Relaxed structures from a DFT study of AlH(CH3)2 adsorbed on Al-terminated RuAl(100) precovered with 22.3 Ru per nm²

They can include metastable forms and reference structures, such as a clean host or a free molecule. Learned potentials proposed many of the starting structures, and made any amorphous part.

A slab (Al49C2H7Ru60, net moment 6.8 μB), relaxed in rev-vdW-DF2 with the first 48 atoms held:
118
Lattice="10.7907 0 0 -4.1503 9.9606 0 0 0 30" pbc="T T F"
Al 0 0 6
Al 4.15 0.83 6
Al 8.3 1.66 6
Al 1.66 2.49 6
Al 5.81 3.32 6
Al -0.83 4.15 6
Al 3.32 4.98 6
Al 7.471 5.81 6
Al 0.83 6.64 6
Al 4.98 7.471 6
Al -1.66 8.3 6
Al 2.49 9.131 6
Ru 2.075 0.415 7.496
Ru 6.225 1.245 7.496
Ru -0.415 2.075 7.496
Ru 3.735 2.905 7.496
Ru 7.886 3.735 7.496
Ru 1.245 4.565 7.496
Ru 5.395 5.395 7.496
Ru -1.245 6.225 7.496
Ru 2.905 7.056 7.496
Ru 7.055 7.886 7.496
Ru 0.415 8.716 7.496
Ru 4.565 9.546 7.496
Al 0 0 8.993
Al 4.15 0.83 8.993
Al 8.3 1.66 8.993
Al 1.66 2.49 8.993
Al 5.81 3.32 8.993
Al -0.83 4.15 8.993
Al 3.32 4.98 8.993
Al 7.471 5.81 8.993
Al 0.83 6.64 8.993
Al 4.98 7.471 8.993
Al -1.66 8.3 8.993
Al 2.49 9.131 8.993
Ru 2.075 0.415 10.489
Ru 6.225 1.245 10.489
Ru -0.415 2.075 10.489
Ru 3.735 2.905 10.489
Ru 7.886 3.735 10.489
Ru 1.245 4.565 10.489
Ru 5.395 5.395 10.489
Ru -1.245 6.225 10.489
Ru 2.905 7.056 10.489
Ru 7.055 7.886 10.489
Ru 0.415 8.716 10.489
Ru 4.565 9.546 10.489
Al 10.789 0 11.971
Al 4.153 0.829 11.97
Al 8.3 1.659 11.972
Al 1.658 2.493 11.968
Al 5.811 3.319 11.971
Al -0.83 4.153 11.971
Al 3.319 4.98 11.971
Al 7.474 5.811 11.971
Al 0.829 6.639 11.972
Al 4.98 7.471 11.969
Al -1.66 8.298 11.972
Al 2.49 9.131 11.97
Ru 2.074 0.42 13.478
Ru 6.228 1.245 13.483
Ru -0.418 2.081 13.484
Ru 3.731 2.905 13.479
Ru 7.888 3.736 13.485
Ru 1.242 4.564 13.491
Ru 5.399 5.396 13.48
Ru -1.244 6.223 13.495
Ru 2.907 7.055 13.484
Ru 7.052 7.883 13.487
Ru 0.417 8.713 13.483
Ru 4.564 9.542 13.485
Al 10.787 0.005 14.892
Al 4.15 0.832 14.895
Al 8.308 1.661 14.905
Al 1.654 2.492 14.901
Al 5.807 3.326 14.893
Al -0.839 4.15 14.921
Al 3.323 4.978 14.892
Al 7.472 5.802 14.909
Al 0.839 6.641 14.905
Al 4.982 7.464 14.904
Al -1.663 8.308 14.885
Al 2.492 9.123 14.907
Ru 2.054 0.416 16.522
Ru 6.239 1.258 16.485
Ru 3.74 2.908 16.534
Ru 5.387 5.386 16.54
Ru 7.072 7.899 16.543
Ru 0.401 8.72 16.529
Ru -0.407 2.069 16.554
Ru 7.846 3.7 16.57
Ru 1.261 4.565 16.56
Ru -1.238 6.266 16.551
Ru 2.929 7.029 16.551
Ru 4.564 9.546 16.55
Ru 4.123 0.826 18.041
Ru 1.674 2.485 18.025
Ru -0.832 4.178 17.984
Ru 3.326 4.969 18.034
Ru 7.474 5.827 17.995
Ru 0.838 6.647 18.018
Ru 5.016 7.46 18.02
Ru -1.667 8.325 18.028
Ru 2.462 9.141 17.997
Ru -4.145 9.95 18.025
Ru 8.316 1.627 18.091
Ru 5.764 3.324 18.099
Al 6.204 1.23 19.401
H 3.989 0.826 19.673
C 8.457 1.595 20.245
C 5.706 3.285 20.271
H 9.276 0.88 20.421
H 8.759 2.612 20.538
H 4.711 3.699 20.492
H 6.503 3.967 20.599
H 7.687 1.273 20.991
H 5.764 2.422 21

A slab (Al49C2H7Ru60, net moment 6.9 μB), relaxed in rev-vdW-DF2 with the first 48 atoms held:
118
Lattice="10.7907 0 0 -4.1503 9.9606 0 0 0 30" pbc="T T F"
Al 0 0 6
Al 4.15 0.83 6
Al 8.3 1.66 6
Al 1.66 2.49 6
Al 5.81 3.32 6
Al -0.83 4.15 6
Al 3.32 4.98 6
Al 7.471 5.81 6
Al 0.83 6.64 6
Al 4.98 7.471 6
Al -1.66 8.3 6
Al 2.49 9.131 6
Ru 2.075 0.415 7.496
Ru 6.225 1.245 7.496
Ru -0.415 2.075 7.496
Ru 3.735 2.905 7.496
Ru 7.886 3.735 7.496
Ru 1.245 4.565 7.496
Ru 5.395 5.395 7.496
Ru -1.245 6.225 7.496
Ru 2.905 7.056 7.496
Ru 7.055 7.886 7.496
Ru 0.415 8.716 7.496
Ru 4.565 9.546 7.496
Al 0 0 8.993
Al 4.15 0.83 8.993
Al 8.3 1.66 8.993
Al 1.66 2.49 8.993
Al 5.81 3.32 8.993
Al -0.83 4.15 8.993
Al 3.32 4.98 8.993
Al 7.471 5.81 8.993
Al 0.83 6.64 8.993
Al 4.98 7.471 8.993
Al -1.66 8.3 8.993
Al 2.49 9.131 8.993
Ru 2.075 0.415 10.489
Ru 6.225 1.245 10.489
Ru -0.415 2.075 10.489
Ru 3.735 2.905 10.489
Ru 7.886 3.735 10.489
Ru 1.245 4.565 10.489
Ru 5.395 5.395 10.489
Ru -1.245 6.225 10.489
Ru 2.905 7.056 10.489
Ru 7.055 7.886 10.489
Ru 0.415 8.716 10.489
Ru 4.565 9.546 10.489
Al 4.149 0.829 11.971
Al 8.299 1.662 11.969
Al 1.662 2.488 11.971
Al 5.811 3.322 11.971
Al -0.832 4.151 11.969
Al 3.324 4.981 11.97
Al 7.469 5.81 11.973
Al 0.827 6.644 11.969
Al 4.981 7.468 11.972
Al -1.66 8.301 11.973
Al 2.488 9.131 11.97
Al -4.145 9.958 11.97
Ru 2.077 0.414 13.488
Ru 6.224 1.246 13.483
Ru -0.418 2.072 13.475
Ru 3.739 2.905 13.483
Ru 7.885 3.736 13.49
Ru 1.246 4.569 13.475
Ru 5.397 5.394 13.494
Ru -1.248 6.224 13.488
Ru 2.901 7.055 13.484
Ru 7.056 7.883 13.49
Ru 0.415 8.716 13.489
Ru 4.568 9.548 13.476
Al 10.786 0.002 14.898
Al 4.157 0.833 14.905
Al 8.296 1.658 14.9
Al 1.655 2.505 14.891
Al 5.813 3.317 14.91
Al -0.824 4.138 14.889
Al 3.317 4.973 14.898
Al 7.471 5.813 14.915
Al 0.824 6.644 14.898
Al 4.971 7.475 14.894
Al -1.657 8.289 14.916
Al 2.504 9.135 14.897
Ru 2.071 0.435 16.479
Ru -0.42 2.059 16.541
Ru 3.734 2.888 16.547
Ru 1.229 4.591 16.525
Ru 5.376 5.406 16.549
Ru -1.223 6.169 16.549
Ru 2.896 7.047 16.544
Ru 4.575 9.555 16.546
Ru 6.229 1.235 16.553
Ru 7.913 3.731 16.554
Ru 7.017 7.909 16.553
Ru 0.445 8.736 16.551
Ru -1.664 8.31 17.932
Ru 8.296 1.664 18.031
Ru 1.647 2.523 18.038
Ru 5.828 3.336 17.994
Ru -0.816 4.123 18.045
Ru 3.306 4.979 18.014
Ru 7.459 5.806 18.002
Ru 0.84 6.646 18.035
Ru 4.947 7.469 18.016
Ru 2.519 9.115 18.022
Ru -0.001 0.008 18.111
Ru 4.155 0.827 18.106
Al 2.074 0.437 19.369
H 1.654 2.479 19.693
C 4.083 0.793 20.312
C -4.074 9.957 20.317
H 10.129 0.771 20.567
H 4.483 1.788 20.554
H 6.356 8.951 20.567
H 0.638 9.953 20.571
H 0.896 0.169 21.069
H 3.255 0.661 21.065

A slab (Al49C2H7Ru60, net moment 0.7 μB), relaxed in rev-vdW-DF2 with the first 48 atoms held:
118
Lattice="10.7907 0 0 -4.1503 9.9606 0 0 0 30" pbc="T T F"
Al 0 0 6
Al 4.15 0.83 6
Al 8.3 1.66 6
Al 1.66 2.49 6
Al 5.81 3.32 6
Al -0.83 4.15 6
Al 3.32 4.98 6
Al 7.471 5.81 6
Al 0.83 6.64 6
Al 4.98 7.471 6
Al -1.66 8.3 6
Al 2.49 9.131 6
Ru 2.075 0.415 7.496
Ru 6.225 1.245 7.496
Ru -0.415 2.075 7.496
Ru 3.735 2.905 7.496
Ru 7.886 3.735 7.496
Ru 1.245 4.565 7.496
Ru 5.395 5.395 7.496
Ru -1.245 6.225 7.496
Ru 2.905 7.056 7.496
Ru 7.055 7.886 7.496
Ru 0.415 8.716 7.496
Ru 4.565 9.546 7.496
Al 0 0 8.993
Al 4.15 0.83 8.993
Al 8.3 1.66 8.993
Al 1.66 2.49 8.993
Al 5.81 3.32 8.993
Al -0.83 4.15 8.993
Al 3.32 4.98 8.993
Al 7.471 5.81 8.993
Al 0.83 6.64 8.993
Al 4.98 7.471 8.993
Al -1.66 8.3 8.993
Al 2.49 9.131 8.993
Ru 2.075 0.415 10.489
Ru 6.225 1.245 10.489
Ru -0.415 2.075 10.489
Ru 3.735 2.905 10.489
Ru 7.886 3.735 10.489
Ru 1.245 4.565 10.489
Ru 5.395 5.395 10.489
Ru -1.245 6.225 10.489
Ru 2.905 7.056 10.489
Ru 7.055 7.886 10.489
Ru 0.415 8.716 10.489
Ru 4.565 9.546 10.489
Al 5.009 7.446 11.94
Al 2.465 9.156 11.94
Al 4.131 0.859 11.976
Al 8.292 1.674 11.969
Al 1.668 2.491 11.985
Al 5.81 3.319 11.986
Al -0.838 4.151 11.985
Al 3.328 4.963 11.968
Al 7.491 5.784 11.977
Al 0.804 6.644 11.968
Al -1.661 8.3 11.976
Al -4.125 9.956 11.97
Ru 2.909 7.086 13.394
Ru 4.564 9.513 13.4
Ru 2.081 0.428 13.532
Ru 6.186 1.259 13.495
Ru -0.404 2.07 13.488
Ru 1.234 4.57 13.492
Ru 5.436 5.38 13.493
Ru -1.25 6.214 13.536
Ru 7.085 7.836 13.479
Ru 0.384 8.768 13.472
Ru 3.724 2.923 13.56
Ru 7.896 3.715 13.556
Al 8.301 1.542 14.794
Al 3.323 5.097 14.79
Al 0.857 6.729 14.807
Al 4.993 7.463 14.816
Al 2.475 9.133 14.812
Al 6.619 9.879 14.816
Al -1.658 8.306 14.917
Al 4.116 0.89 15.002
Al 1.616 2.508 14.95
Al 5.813 3.318 14.957
Al -0.793 4.125 14.95
Al 7.507 5.749 14.996
Ru 2.917 7.147 16.431
Ru 4.555 9.457 16.435
Ru -0.526 1.762 16.51
Ru 1.371 4.895 16.508
Ru 1.861 0.271 16.605
Ru 6.371 1.085 16.562
Ru 3.635 3.329 16.561
Ru 7.984 3.293 16.569
Ru 5.26 5.541 16.552
Ru -1.02 6.375 16.589
Ru 7.007 7.884 16.571
Ru 0.469 8.745 16.556
Ru 4.062 1.046 17.621
Ru 1.563 2.591 17.595
Ru -0.723 4.072 17.586
Ru 7.565 5.597 17.596
Ru 5.807 3.311 17.665
Ru 4.888 7.543 18.045
Ru -1.644 8.303 18.031
Ru 1.021 6.818 18.143
Ru 2.612 9.072 18.064
Ru 8.415 1.252 18.233
Ru 3.218 5.365 18.18
Ru 6.425 9.762 18.189
H 2.081 6.019 19.421
H 0.055 0.854 19.882
C 9.76 1.243 19.946
H -0.868 2.335 19.985
Al 4.24 8.995 19.981
H 9.417 0.927 20.945
C 4.205 8.834 21.94
H 3.685 7.899 22.2
H 5.218 8.786 22.37
H 3.664 9.665 22.418

A slab (Al49C2H7Ru60, net moment 7.1 μB), relaxed in rev-vdW-DF2 with the first 48 atoms held:
118
Lattice="10.7907 0 0 -4.1503 9.9606 0 0 0 30" pbc="T T F"
Al 0 0 6
Al 4.15 0.83 6
Al 8.3 1.66 6
Al 1.66 2.49 6
Al 5.81 3.32 6
Al -0.83 4.15 6
Al 3.32 4.98 6
Al 7.471 5.81 6
Al 0.83 6.64 6
Al 4.98 7.471 6
Al -1.66 8.3 6
Al 2.49 9.131 6
Ru 2.075 0.415 7.496
Ru 6.225 1.245 7.496
Ru -0.415 2.075 7.496
Ru 3.735 2.905 7.496
Ru 7.886 3.735 7.496
Ru 1.245 4.565 7.496
Ru 5.395 5.395 7.496
Ru -1.245 6.225 7.496
Ru 2.905 7.056 7.496
Ru 7.055 7.886 7.496
Ru 0.415 8.716 7.496
Ru 4.565 9.546 7.496
Al 0 0 8.993
Al 4.15 0.83 8.993
Al 8.3 1.66 8.993
Al 1.66 2.49 8.993
Al 5.81 3.32 8.993
Al -0.83 4.15 8.993
Al 3.32 4.98 8.993
Al 7.471 5.81 8.993
Al 0.83 6.64 8.993
Al 4.98 7.471 8.993
Al -1.66 8.3 8.993
Al 2.49 9.131 8.993
Ru 2.075 0.415 10.489
Ru 6.225 1.245 10.489
Ru -0.415 2.075 10.489
Ru 3.735 2.905 10.489
Ru 7.886 3.735 10.489
Ru 1.245 4.565 10.489
Ru 5.395 5.395 10.489
Ru -1.245 6.225 10.489
Ru 2.905 7.056 10.489
Ru 7.055 7.886 10.489
Ru 0.415 8.716 10.489
Ru 4.565 9.546 10.489
Al 0 0 11.973
Al 4.148 0.831 11.969
Al 8.306 1.656 11.969
Al 1.66 2.491 11.972
Al 5.807 3.322 11.969
Al -0.827 4.149 11.971
Al 3.319 4.979 11.971
Al 7.469 5.813 11.97
Al 0.832 6.637 11.97
Al 4.981 7.473 11.972
Al -1.665 8.303 11.969
Al 2.493 9.129 11.971
Ru 2.075 0.418 13.489
Ru 6.227 1.249 13.472
Ru -0.411 2.075 13.49
Ru 3.734 2.906 13.489
Ru 7.884 3.732 13.475
Ru 1.248 4.563 13.493
Ru 5.393 5.398 13.483
Ru -1.247 6.228 13.481
Ru 2.908 7.051 13.485
Ru 7.053 7.886 13.49
Ru 0.411 8.712 13.474
Ru 4.567 9.545 13.49
Al 0.01 0.002 14.918
Al 4.167 0.829 14.885
Al 8.296 1.665 14.893
Al 1.66 2.489 14.916
Al 5.81 3.328 14.898
Al -0.838 4.159 14.89
Al 3.325 4.976 14.913
Al 7.471 5.796 14.895
Al 0.835 6.644 14.896
Al 4.98 7.465 14.91
Al -1.668 8.301 14.894
Al 2.474 9.13 14.889
Ru 2.143 0.411 16.548
Ru 6.238 1.261 16.541
Ru -0.448 2.109 16.546
Ru 7.881 3.715 16.543
Ru -1.241 6.235 16.541
Ru 2.92 7.06 16.546
Ru 0.379 8.715 16.517
Ru 4.536 9.558 16.489
Ru 3.761 2.874 16.557
Ru 1.223 4.578 16.552
Ru 5.407 5.4 16.559
Ru 7.05 7.841 16.553
Ru 6.632 9.958 17.91
Ru 4.186 0.815 18.046
Ru 1.662 2.495 17.994
Ru 5.813 3.322 18.036
Ru -0.85 4.178 18.017
Ru 3.312 4.955 17.99
Ru 7.501 5.782 18.024
Ru 0.824 6.656 18.016
Ru -1.659 8.284 18.036
Ru 2.449 9.124 18.022
Ru 8.293 1.672 18.123
Ru 4.979 7.488 18.113
Al 4.51 9.536 19.429
H 2.454 9.098 19.67
H 8.425 2.404 20.119
C 4.986 7.545 20.318
C 8.526 1.345 20.485
H 4.231 6.781 20.552
H 5.998 7.203 20.57
H 7.656 1.198 21.142
H 9.468 1.366 21.051
H 4.785 8.347 21.083

A slab (Al49C2H7Ru60, net moment 6.8 μB), relaxed in rev-vdW-DF2 with the first 48 atoms held:
118
Lattice="10.7907 0 0 -4.1503 9.9606 0 0 0 30" pbc="T T F"
Al 0 0 6
Al 4.15 0.83 6
Al 8.3 1.66 6
Al 1.66 2.49 6
Al 5.81 3.32 6
Al -0.83 4.15 6
Al 3.32 4.98 6
Al 7.471 5.81 6
Al 0.83 6.64 6
Al 4.98 7.471 6
Al -1.66 8.3 6
Al 2.49 9.131 6
Ru 2.075 0.415 7.496
Ru 6.225 1.245 7.496
Ru -0.415 2.075 7.496
Ru 3.735 2.905 7.496
Ru 7.886 3.735 7.496
Ru 1.245 4.565 7.496
Ru 5.395 5.395 7.496
Ru -1.245 6.225 7.496
Ru 2.905 7.056 7.496
Ru 7.055 7.886 7.496
Ru 0.415 8.716 7.496
Ru 4.565 9.546 7.496
Al 0 0 8.993
Al 4.15 0.83 8.993
Al 8.3 1.66 8.993
Al 1.66 2.49 8.993
Al 5.81 3.32 8.993
Al -0.83 4.15 8.993
Al 3.32 4.98 8.993
Al 7.471 5.81 8.993
Al 0.83 6.64 8.993
Al 4.98 7.471 8.993
Al -1.66 8.3 8.993
Al 2.49 9.131 8.993
Ru 2.075 0.415 10.489
Ru 6.225 1.245 10.489
Ru -0.415 2.075 10.489
Ru 3.735 2.905 10.489
Ru 7.886 3.735 10.489
Ru 1.245 4.565 10.489
Ru 5.395 5.395 10.489
Ru -1.245 6.225 10.489
Ru 2.905 7.056 10.489
Ru 7.055 7.886 10.489
Ru 0.415 8.716 10.489
Ru 4.565 9.546 10.489
Al 0.001 0 11.97
Al 4.148 0.83 11.971
Al 8.301 1.66 11.969
Al 1.659 2.489 11.972
Al 5.809 3.324 11.971
Al -0.829 4.148 11.971
Al 3.323 4.981 11.971
Al 7.468 5.809 11.972
Al 0.833 6.639 11.968
Al 4.979 7.469 11.972
Al -1.662 8.303 11.97
Al 2.491 9.129 11.971
Ru 2.074 0.418 13.483
Ru 6.225 1.248 13.479
Ru -0.418 2.073 13.486
Ru 3.735 2.908 13.485
Ru 7.885 3.731 13.486
Ru 1.251 4.565 13.484
Ru 5.392 5.395 13.495
Ru -1.24 6.226 13.477
Ru 2.905 7.052 13.491
Ru 7.053 7.887 13.484
Ru 0.416 8.711 13.478
Ru 4.564 9.548 13.484
Al 4.158 0.829 14.892
Al 8.294 1.659 14.904
Al 1.658 2.498 14.905
Al 5.802 3.318 14.909
Al -0.824 4.149 14.892
Al 3.323 4.972 14.921
Al 7.479 5.81 14.884
Al 0.834 6.636 14.901
Al 4.977 7.479 14.905
Al -1.658 8.3 14.895
Al 2.487 9.132 14.892
Al 6.633 9.959 14.907
Ru 2.084 0.432 16.486
Ru 6.219 1.233 16.54
Ru 7.892 3.755 16.543
Ru 5.431 5.417 16.55
Ru -1.236 6.206 16.523
Ru 7.065 7.871 16.529
Ru 0.417 8.722 16.535
Ru -0.415 2.075 16.551
Ru 3.718 2.854 16.57
Ru 1.236 4.569 16.555
Ru 2.898 7.071 16.559
Ru 4.53 9.557 16.551
Ru 8.277 1.688 18.02
Ru 5.824 3.33 17.995
Ru -0.843 4.151 18.025
Ru 3.348 4.99 17.982
Ru 7.496 5.811 18.029
Ru 0.82 6.651 18.025
Ru 4.983 7.479 18.017
Ru -1.653 8.274 18.041
Ru 2.477 9.131 18.035
Ru -4.129 9.938 17.992
Ru 4.172 0.79 18.1
Ru 1.624 2.49 18.092
Al 2.069 0.387 19.401
H -1.612 8.173 19.677
C 1.535 2.594 20.247
C 4.162 0.721 20.272
H 0.551 3.053 20.43
H 2.346 3.277 20.54
H 0.783 9.928 20.487
H 4.48 1.72 20.602
H 3.348 0.431 21
H 1.555 1.757 20.991
